Relaxed crystal structures

Ca5Sb3Cl (P63/mcm), relaxed in r2SCAN:
{"group": "P6_3/mcm", "cell": {"a": 9.092, "c": 7.072}, "sites": [["Ca", "4d", "1/3", "2/3", 0], ["Ca", "6g", 0.2561, 0, 0.25], ["Sb", "6g", 0.6083, 0, 0.25], ["Cl", "2b", 0, 0, 0]]}

Ca5Sb3F (Pnma), relaxed in r2SCAN:
{"group": "Pnma", "cell": {"a": 12.446, "b": 9.661, "c": 8.363}, "sites": [["Ca", "8d", 0.0737, 0.0407, 0.1941], ["Ca", "4c", 0.2285, 0.25, 0.8223], ["Ca", "4c", 0.2861, 0.25, 0.3549], ["Ca", "4c", 0.0072, 0.25, 0.5349], ["Sb", "8d", 0.3295, 0.019, 0.0745], ["Sb", "4c", 0.4823, 0.25, 0.5806], ["F", "4c", 0.1038, 0.25, 0.3019]]}

Ca3Mg2Sb2Te2 (R-3m), relaxed in r2SCAN:
{"group": "R-3m", "cell": {"a": 4.603, "c": 44.632}, "sites": [["Ca", "3a", 0, 0, 0], ["Ca", "6c", 0, 0, 0.4145], ["Mg", "6c", 0, 0, 0.1887], ["Sb", "6c", 0, 0, 0.1233], ["Te", "6c", 0, 0, 0.2927]]}

Ca3Mg2Bi2Te2 (R-3m), relaxed in r2SCAN:
{"group": "R-3m", "cell": {"a": 4.655, "c": 44.943}, "sites": [["Ca", "3a", 0, 0, 0], ["Ca", "6c", 0, 0, 0.4132], ["Mg", "6c", 0, 0, 0.1884], ["Bi", "6c", 0, 0, 0.1221], ["Te", "6c", 0, 0, 0.2933]]}

Ca3Be2As2S2 (R-3m), relaxed in r2SCAN:
{"group": "R-3m", "cell": {"a": 3.94, "c": 40.239}, "sites": [["Ca", "3a", 0, 0, 0], ["Ca", "6c", 0, 0, 0.4162], ["Be", "6c", 0, 0, 0.1874], ["As", "6c", 0, 0, 0.1298], ["S", "6c", 0, 0, 0.2919]]}

Ca3Mg2Sb2Te2 (R-3m), relaxed in r2SCAN:
{"group": "R-3m", "cell": {"a": 4.605, "c": 89.184}, "sites": [["Ca", "3a", 0, 0, 0], ["Ca", "3b", 0, 0, 0.5], ["Ca", "6c", 0, 0, 0.2927], ["Ca", "6c", 0, 0, 0.4146], ["Mg", "6c", 0, 0, 0.1983], ["Mg", "6c", 0, 0, 0.1129], ["Sb", "6c", 0, 0, 0.231], ["Sb", "6c", 0, 0, 0.1456], ["Te", "6c", 0, 0, 0.3536], ["Te", "6c", 0, 0, 0.0609]]}

Ca3Mg2Sb2Te2 (C2/c), relaxed in r2SCAN:
{"group": "C2/c", "cell": {"a": 14.225, "b": 11.116, "c": 7.112, "beta": 87.49}, "sites": [["Ca", "8f", 0.1162, 0.1211, 0.5344], ["Ca", "4e", 0, 0.384, 0.25], ["Mg", "8f", 0.2927, 0.1353, 0.0904], ["Sb", "8f", 0.1021, 0.1623, 0.0244], ["Te", "8f", 0.3484, 0.093, 0.4557]]}
